Relaxed structures: amorphous Zn36Ga25Si25In14 oxide

A learned potential made each cell by melting and quenching, and DFT then relaxed it at 0 K.

A cell of the glass, with its volume free (Ga10In6O59Si10Zn15), relaxed in r2SCAN+rVV10:
100
Lattice="10.751 0 0 0 10.751 0 0 0 10.751" pbc="T T T"
Zn 8.296 5.924 0.046
O 10.08 6.947 0.01
Ga 2.265 3.368 0.209
O 7.487 9.562 0.174
O 8.574 1.502 0.39
Ga 4.41 5.709 0.372
Ga 5.873 8.551 0.694
Zn 0.939 5.95 0.866
Zn 6.902 0.661 1.218
O 8.317 4.313 1.206
O 7.385 7.197 1.198
O 5.198 10.322 1.202
Zn 9.626 2.914 1.456
O 5.72 5.084 1.548
O 2.987 6.184 1.478
Si 0.327 0.146 1.558
Zn 3.454 0.449 1.623
O 2.761 2.313 1.596
Zn 8.641 8.592 1.598
O 10.133 9.621 1.957
O 6.562 2.562 2.143
Si 6.932 4.131 2.061
O 1.724 10.312 2.18
O 10.66 1.528 2.303
O 0.488 4.167 2.285
O 5.169 8.084 2.456
O 0.3 6.686 2.67
Zn 1.463 2.531 3.015
Ga 3.444 6.643 3.237
In 6.658 6.76 3.18
O 6.909 0.139 3.292
In 0.807 8.641 3.266
Ga 5.372 9.833 3.272
Si 0.609 5.289 3.474
O 3.969 0.27 3.587
O 7.28 4.761 3.596
O 8.073 8.271 3.559
Ga 6.748 1.877 3.895
O 2.178 5.384 4.034
O 2.668 8.142 4.002
O 4.914 6.137 4.359
O 8.355 2.335 4.63
O 2.081 2.743 4.805
O 5.434 2.738 4.841
O 10.588 4.821 4.798
Zn 3.829 1.722 4.904
Zn 8.83 4.169 4.902
Si 8.773 8.322 5.025
O 10.39 8.554 4.984
Zn 3.202 9.676 5.018
O 5.214 9.087 5.09
O 10.44 0.49 5.681
O 8.404 6.908 5.687
Zn 8.578 0.835 5.802
Ga 2.054 4.521 5.759
In 5.689 4.567 5.769
Zn 4.752 7.388 5.883
O 8.272 9.534 6.027
O 2.97 0.395 6.191
In 1.214 1.593 6.386
O 3.782 4.308 6.515
Zn 6.38 9.78 6.487
O 8.094 4.523 6.738
O 6.751 0.945 6.752
O 1.523 5.974 6.851
O 1.838 8.7 6.895
In 10.72 9.625 6.947
O 6.088 6.33 7.003
O 1.39 3.449 7.3
Ga 8.044 6.433 7.427
O 3.763 7.137 7.626
Si 2.151 7.267 7.576
O 6.201 3.312 7.849
O 4.402 1.53 8.032
Si 5.984 1.661 7.972
O 5.303 9.356 8.017
Zn 3.636 10.346 7.981
O 0.82 0.456 8.134
Si 7.685 3.945 8.208
O 9.869 6.131 8.241
In 3.41 3.343 8.282
Zn 0.495 4.718 8.418
Ga 5.475 7.555 8.468
O 7.431 7.828 8.585
O 8.789 0.203 8.669
O 9.999 8.703 8.736
O 8.721 2.818 8.757
O 1.411 7.211 9.08
O 7.529 5.211 9.168
Si 10.532 7.251 9.235
Ga 8.252 9.313 9.251
O 6.634 1.366 9.445
Si 1.584 0.569 9.558
Si 8.285 1.442 9.564
O 2.16 2.118 9.58
O 2.781 10.278 9.709
O 3.74 4.309 10.117
O 0.904 4.481 10.34
O 5.073 7.266 10.285
O 0.452 0.422 10.723

A cell of the glass, with its volume free (Ga10In6O58Si10Zn14), relaxed in r2SCAN+rVV10:
98
Lattice="10.7267 0 0 0 10.7267 0 0 0 10.7267" pbc="T T T"
O 5.851 5.203 0.284
O 10.218 7.713 0.416
Ga 6.134 8.309 0.549
O 7.418 9.672 0.532
O 0.796 1.531 0.598
In 2.566 2.542 0.626
O 4.846 10.061 0.649
O 4.766 2.147 0.77
O 1.802 8.968 0.848
O 0.183 4.642 0.963
Si 7.294 5.493 0.966
Zn 4.068 5.621 1.033
Zn 9.213 3.588 1.145
O 7.436 7.092 1.333
Zn 8.838 8.66 1.287
O 4.601 7.552 1.37
Ga 3.468 9.036 1.483
Si 4.823 0.708 1.579
Zn 10.153 0.924 1.927
Zn 0.766 7.763 1.944
O 3.287 0.588 2.167
O 7.473 4.58 2.293
Si 0.96 4.761 2.372
O 1.82 6.178 2.395
O 2.042 3.5 2.508
O 9.683 2.571 2.628
O 9.538 10.003 2.603
O 5.911 0.676 2.751
O 4.249 5.028 2.925
O 3.179 8.839 3.327
O 10.61 4.854 3.623
O 10.653 8.02 3.731
In 3.382 6.784 3.772
In 6.218 4.868 3.876
Ga 2.916 10.65 3.924
Ga 3.339 3.398 3.978
Si 10.342 9.613 3.99
O 0.984 10.532 4.001
Ga 6.205 1.68 4.228
Ga 9.326 3.397 4.247
Zn 9.807 6.403 4.386
O 5.176 3.163 4.458
O 2.87 1.683 4.616
O 7.911 2.19 4.619
O 5.346 6.617 4.733
O 8.185 4.928 4.865
O 2.517 4.546 5.166
Zn 1.127 1.411 5.392
O 9.522 9.937 5.352
O 10.54 2.78 5.616
O 2.23 7.002 5.586
O 3.895 9.959 5.598
O 6.245 0.507 5.698
Zn 8.305 0.648 5.69
O 9.123 7.055 6.08
O 6.358 8.66 6.099
Si 5.562 7.211 6.212
Si 1.998 5.51 6.316
Si 5.359 10.044 6.337
In 2.338 8.83 6.636
Ga 8.189 5.472 6.704
O 0.402 5.623 6.691
O 1.32 0.038 6.777
O 6.48 6.139 7.083
O 4.253 7.503 7.065
Si 10.234 6.89 7.295
Ga 9.94 2.757 7.357
Zn 10.103 10.204 7.425
O 8.874 1.236 7.452
O 8.494 3.895 7.547
O 0.341 8.256 7.558
O 2.669 5.074 7.748
O 5.311 10.039 7.941
Zn 7.271 2.556 8.107
Zn 7.075 8.763 8.137
Zn 2.255 0.455 8.445
O 9.248 6.369 8.446
O 5.575 3.568 8.533
O 2.635 9.217 8.696
O 8.618 9.615 8.652
O 0.206 2.56 8.901
Zn 4.347 8.445 8.897
In 5.597 5.587 8.985
Si 2.523 5.551 9.321
O 0.362 10.648 9.295
O 6.607 1.295 9.39
O 3.209 1.696 9.444
O 1.158 6.382 9.496
O 6.119 7.721 9.462
Ga 4.982 2.146 9.578
O 3.799 6.533 9.576
In 0.898 8.566 9.752
Ga 7.889 0.083 9.881
Si 10.66 1.347 9.95
Zn 10.061 5.904 10.252
O 2.876 4.446 10.49
O 9.158 1.27 10.614
O 8.415 4.883 10.677

A cell of the glass, with its volume free (Ga11In5O59Si10Zn15), relaxed in r2SCAN+rVV10:
100
Lattice="10.7287 0 0 0 10.7287 0 0 0 10.7287" pbc="T T T"
Zn 8.409 1.805 0.007
Ga 3.574 2.578 0.283
Ga 3.425 6.048 0.301
Zn 2.875 9.588 0.342
Zn 0.616 2.827 0.421
O 4.389 4.472 0.374
Zn 9.066 4.8 0.487
O 0.833 9.719 0.466
O 1.774 5.369 0.71
O 10.162 1.318 0.84
O 3.784 7.76 0.84
In 10.286 7.813 0.828
O 8.569 6.603 1.151
O 7.472 0.953 1.406
O 5.179 2.443 1.446
Si 6.957 6.74 1.43
O 2.173 2.511 1.455
Si 10.615 10.65 1.485
O 9.415 9.553 1.743
O 6.48 8.273 1.843
O 10.246 4.132 1.879
Si 6.233 1.528 2.265
Zn 7.565 9.857 2.279
Ga 4.621 8.316 2.378
Zn 5.432 4.1 2.45
O 6.424 5.712 2.531
O 0.749 7.305 2.46
O 5.512 0.11 2.634
O 3.139 9.573 2.643
In 1.128 5.259 2.68
O 0.733 0.136 2.862
Zn 1.665 1.843 3.15
Zn 9.817 2.998 3.241
Zn 1.339 8.95 3.307
O 6.663 2.534 3.486
O 3.985 4.606 3.584
Ga 3.994 0.129 3.655
O 1.373 3.701 4.066
O 4.544 7.745 4.072
O 9.425 1.51 4.247
O 3.285 1.681 4.204
O 7.582 10.013 4.247
Ga 4.546 6.054 4.574
O 10.694 8.989 4.791
Zn 9.513 10.479 4.835
O 9.421 4.069 4.879
Ga 3.128 3.49 4.995
O 0.693 6.568 5.228
O 4.865 10.376 5.215
In 7.897 2.493 5.261
O 8.732 7.123 5.343
Si 6.492 10.322 5.392
Si 10.273 7.687 5.628
O 3.121 5.44 5.727
Zn 0.341 3.495 5.933
O 5.992 6.048 5.853
O 4.74 3.257 6.016
O 6.743 1.002 6.195
Zn 8.816 5.235 6.166
Zn 4.689 1.367 6.312
Ga 7.13 7.445 6.264
O 2.029 2.617 6.403
Si 1.824 6.151 6.369
O 6.746 9.183 6.53
O 7.488 3.788 6.876
Ga 5.782 4.441 6.872
O 9.315 10.631 6.853
O 2.368 7.531 7.023
O 9.855 2.576 7.226
O 10.286 7.877 7.245
O 1.03 5.086 7.277
Si 9.89 1.084 7.822
O 3.781 0.83 7.947
O 9.098 5.696 8.001
Ga 2.193 1.885 8.059
O 7.598 7.57 8.196
O 0.687 0.696 8.336
O 4.72 7.964 8.342
In 7.766 9.948 8.331
Zn 8.783 3.779 8.518
O 5.653 5.128 8.55
Si 9.438 7.25 8.549
Si 3.123 7.74 8.454
O 8.782 0.998 9.034
Ga 6.013 6.906 9.009
Zn 0.532 9.593 9.127
O 2.919 6.295 9.227
O 2.362 8.946 9.205
O 6.028 10.56 9.198
Si 4.773 0.802 9.296
O 9.365 8.824 9.344
In 1.149 5.011 9.363
O 5.106 2.41 9.489
O 2.259 3.015 9.526
O 10.516 6.734 9.757
O 10.238 3.832 9.897
Ga 5.872 4.03 10.056
O 7.656 3.654 10.338
O 3.757 0.557 10.569
O 6.267 6.384 10.716

A cell of the glass, with its volume free (Ga10In6O61Si11Zn15), relaxed in r2SCAN+rVV10:
103
Lattice="10.8687 0 0 0 10.8687 0 0 0 10.8687" pbc="T T T"
Zn 0.69 3.352 0.087
Si 8.106 8.513 0.086
Si 10.283 10.579 0.139
O 9.842 1.283 0.227
O 8.604 7.096 0.75
Ga 3.357 2.534 0.762
Zn 1.851 7.587 0.794
O 5.735 6.431 0.917
O 4.805 3.64 0.979
O 10.69 4.919 1.054
O 2.031 9.501 1.054
O 7.541 1.622 1.187
O 7.434 9.336 1.316
In 6.069 0.222 1.443
O 3.93 0.829 1.357
O 1.697 2.47 1.582
O 2.654 6.246 1.738
O 10.273 10.216 1.736
Zn 4.309 5.374 1.828
O 4.545 9.29 1.811
Si 3.214 10.272 1.808
Zn 7.193 3.365 1.977
Zn 9.384 1.401 2.226
Zn 7.256 6.66 2.186
O 9.171 3.361 2.535
Si 10.208 4.591 2.6
Zn 0.837 9.624 2.868
O 6.723 4.979 2.99
O 9.445 5.956 3.172
O 0.604 7.69 3.183
Zn 8.099 9.619 3.15
O 2.553 10.533 3.279
Ga 1.39 2.598 3.381
O 0.627 4.281 3.527
Zn 2.275 6.506 3.547
Ga 5.229 8.927 3.51
O 6.244 10.545 3.481
O 0.106 1.318 3.699
O 6.078 2.621 3.706
O 4.201 4.59 3.689
O 6.656 7.775 3.707
O 8.615 0.598 4.021
Si 5.742 4.173 4.013
Si 10.175 7.166 4.004
O 3.907 7.694 4.185
O 9.184 8.437 4.274
Zn 3.453 0.648 4.713
O 2.66 2.305 4.671
Zn 6.803 1.17 4.808
Si 9.94 1.013 4.919
Zn 6.445 6.638 5.233
Zn 3.099 4.1 5.273
O 2.126 5.773 5.298
O 4.347 9.908 5.275
O 1.83 8.782 5.397
O 6.048 4.803 5.524
O 10.475 6.564 5.49
Si 3.405 8.527 5.493
O 10.421 10.511 5.669
O 9.628 2.141 5.993
In 8.69 9.137 6.223
Si 0.83 5.777 6.266
O 6.222 2.198 6.446
O 7.269 10.588 6.415
Ga 0.76 9.52 6.638
O 7.079 7.797 6.668
Zn 5.703 9.285 6.802
O 0.48 4.363 6.889
O 4.04 7.957 6.88
O 3.706 3.948 7.065
Ga 5.633 3.804 7.191
O 1.213 6.818 7.49
O 10.207 8.816 7.582
Ga 6.736 1.026 7.752
In 10.353 2.802 7.753
O 2.015 9.991 7.859
O 5.162 10.768 7.925
O 1.487 1.754 8.168
Zn 7.415 6.714 8.245
O 6.593 5.003 8.291
Ga 3.176 2.921 8.5
In 2.931 7.441 8.587
O 8.185 1.634 8.678
Ga 10.744 7.455 8.699
O 9.268 6.426 8.845
Si 1.781 0.316 8.928
O 5.043 2.817 8.901
Si 4.632 10.533 9.443
O 3.247 0.557 9.621
O 4.335 6.28 9.551
O 10.024 3.464 9.679
O 4.196 8.961 9.725
O 6.99 8.118 9.785
O 1.241 7.616 9.888
O 0.658 10.716 9.967
O 2.497 3.345 10.147
In 5.589 4.519 10.096
O 5.877 0.122 10.301
O 9.313 9.425 10.307
Ga 8.367 2.259 10.383
In 9.171 5.294 10.546
Ga 5.277 7.608 10.474
O 7.58 3.985 10.866

A cell of the glass, with its volume free (Ga10In6O59Si10Zn15), relaxed in r2SCAN+rVV10:
100
Lattice="10.7856 0 0 0 10.7856 0 0 0 10.7856" pbc="T T T"
In 8.719 0.853 0.159
O 3.894 3.083 0.234
Ga 1.41 5.851 0.158
O 6.806 1.884 0.407
O 9.658 4.542 0.534
O 4.705 0.134 0.722
O 7.387 9.958 0.693
Zn 3.903 4.827 0.962
O 5.707 5.544 0.983
Zn 3.735 7.861 1.083
Ga 7.772 8.082 1.089
O 2.164 9.204 1.102
O 5.541 8.502 1.445
Ga 3.744 1.682 1.452
O 9.588 8.516 1.539
Si 5.906 10.073 1.453
O 1.048 6.295 1.917
O 2.167 0.97 2.011
Ga 9.371 3.611 2.033
O 8.967 1.757 2.057
O 7.571 4.127 2.193
Si 6.661 5.476 2.282
Si 1.993 10.2 2.435
In 6.804 2.133 2.532
O 7.573 6.822 2.471
O 2.963 4.589 2.692
O 4.805 2.411 2.801
O 3.432 7.119 2.862
O 0.441 9.908 2.904
O 6.235 10.742 2.933
Si 2.239 6.029 3.008
Si 9.894 9.002 3.077
O 10.677 4.06 3.215
O 3.038 9.802 3.593
O 5.843 5.363 3.695
O 8.7 9.982 3.671
Zn 9.417 1.013 3.873
Zn 4.383 4.015 3.897
Zn 10.441 5.91 4.031
O 10.028 7.806 4.156
O 8.023 2.535 4.329
Zn 3.925 8.055 4.402
O 0.439 1.256 4.459
Ga 0.718 3.064 4.5
O 1.569 6.137 4.476
Zn 7.176 6.51 4.612
Ga 6.855 9.861 4.581
O 8.677 5.276 4.807
O 2.29 3.572 5.26
Si 8.601 3.732 5.326
O 5.123 9.405 5.271
Zn 3.624 10.593 5.264
O 7.364 8.188 5.453
O 4.767 3.12 5.632
O 7.07 0.451 5.846
O 10.093 3.289 5.769
Zn 6.362 2.182 5.89
Zn 9.341 8.312 5.911
O 4.182 6.904 5.97
In 0.823 0.32 6.269
O 2.969 1.232 6.285
Si 3.303 2.813 6.288
Zn 2.47 6.06 6.288
O 2.171 9.524 6.366
O 7.549 3.597 6.548
O 9.786 10.108 6.505
In 5.528 8.097 7.021
O 0.881 5.257 7.068
Zn 0.293 3.518 7.471
In 8.174 10.776 7.541
O 9.53 7.365 7.614
O 0.426 1.625 7.8
O 3.141 3.473 7.761
O 2.011 7.386 7.847
Si 2.411 8.941 7.88
Zn 7.845 4.589 8.119
O 6.705 6.334 8.083
Ga 0.336 6.576 8.17
O 7.073 9.119 8.165
O 3.999 9.173 8.327
Ga 8.012 7.593 8.624
O 9.663 4.266 8.727
O 1.429 9.683 8.946
O 7.778 1.415 8.957
O 5.101 1.59 8.995
Ga 3.441 2.62 9.313
Ga 0.727 0.806 9.429
O 6.533 3.819 9.364
Si 6.477 2.224 9.627
Zn 4.084 10.66 9.582
O 2.524 1.104 9.805
Zn 6.353 5.71 9.987
O 0.235 6.938 9.996
Si 10.395 3.79 10.114
O 1.187 4.24 10.064
O 10.112 10.421 10.073
O 10.393 2.171 10.354
O 7.819 7.09 10.366
O 3.179 6.354 10.774
In 0.419 8.82 10.777

A cell of the glass, with its volume free (Ga10In6O58Si10Zn14), relaxed in r2SCAN+rVV10:
98
Lattice="10.6505 0 0 0 10.6505 0 0 0 10.6505" pbc="T T T"
O 5.569 5.543 0.082
O 8.053 6.821 0.056
In 9.729 8.085 0.148
O 9.59 2.145 0.224
O 8.437 9.798 0.382
O 6.707 1.177 0.521
O 7.895 4.16 0.475
Si 7.141 5.648 0.603
Ga 1.834 10.024 0.718
Si 1.14 5.614 0.826
O 0.462 4.122 0.948
O 1.28 1.142 1.065
Zn 4.221 6.615 1.195
Zn 9.767 0.616 1.417
O 0.124 6.715 1.476
Ga 9.446 3.51 1.618
O 2.587 5.536 1.58
O 0.06 9.494 1.738
O 6.856 5.817 2.23
O 2.933 10.054 2.189
Zn 5.988 1.065 2.302
O 5.925 9.753 2.461
O 9.412 2.067 2.84
In 2.312 1.32 2.877
O 4.41 7.45 2.891
O 9.208 4.956 3.005
Ga 4.257 9.26 3.128
O 4.463 1.868 3.248
Zn 2.615 4.834 3.394
Si 7.642 5.036 3.43
Zn 10.617 6.363 3.404
Si 10.631 9.387 3.401
O 7.06 3.495 3.537
O 9.035 9.273 3.745
O 1.879 3.061 3.78
Ga 7.243 9.666 3.787
O 0.743 0.089 3.922
O 7.076 0.858 4.037
Ga 5.256 3.322 4.035
O 4.472 4.933 3.965
O 0.731 8.076 3.971
Ga 5.363 6.63 4.245
Ga 8.391 2.105 4.407
O 1.237 5.54 4.666
O 7.122 5.87 4.721
O 3.713 9.997 4.799
O 6.385 8.365 4.852
In 0.691 3.641 5.395
O 9.101 3.594 5.4
Zn 1.662 0.175 5.595
Zn 4.525 1.025 5.623
O 4.239 6.984 5.675
Zn 1.342 7.349 5.748
O 5.437 2.823 5.827
Zn 7.816 7.387 5.857
O 0.411 1.733 6.184
O 9.918 7.245 6.168
O 8.558 1.105 6.255
In 4.688 8.84 6.315
Zn 3.464 5.487 6.555
O 1.173 9.238 6.72
O 5.674 10.583 6.717
O 2.42 3.703 6.787
O 2.942 1.106 6.87
O 8.198 9.005 6.949
Ga 8.601 4.032 7.131
Si 9.88 1.408 7.224
Ga 7.385 10.618 7.159
Ga 10.021 9.01 7.304
Si 5.508 3.38 7.362
O 8.085 5.863 7.41
O 2.093 6.6 7.418
O 10.389 4.975 7.539
O 5.018 4.904 7.598
Si 9.62 6.411 7.56
Si 2.854 2.553 7.964
O 7.022 3.277 7.954
O 10.204 0.075 8.096
O 4.529 2.428 8.24
O 9.462 2.66 8.179
O 3.789 8.972 8.199
Zn 1.467 4.944 8.375
In 1.923 10.415 8.4
O 9.937 7.588 8.651
O 1.628 1.793 8.804
O 7.501 0.507 8.932
Zn 2.17 7.566 9.11
O 2.784 3.819 9.282
Zn 4.398 4.752 9.511
In 7.894 2.467 9.761
Si 4.291 9.21 9.762
O 1.056 9.075 9.949
O 1.273 6.062 9.955
O 5.869 9.425 10.036
O 3.335 10.481 10.148
Zn 0.911 2.545 10.415
Si 7.102 10.435 10.366
O 3.72 7.856 10.462
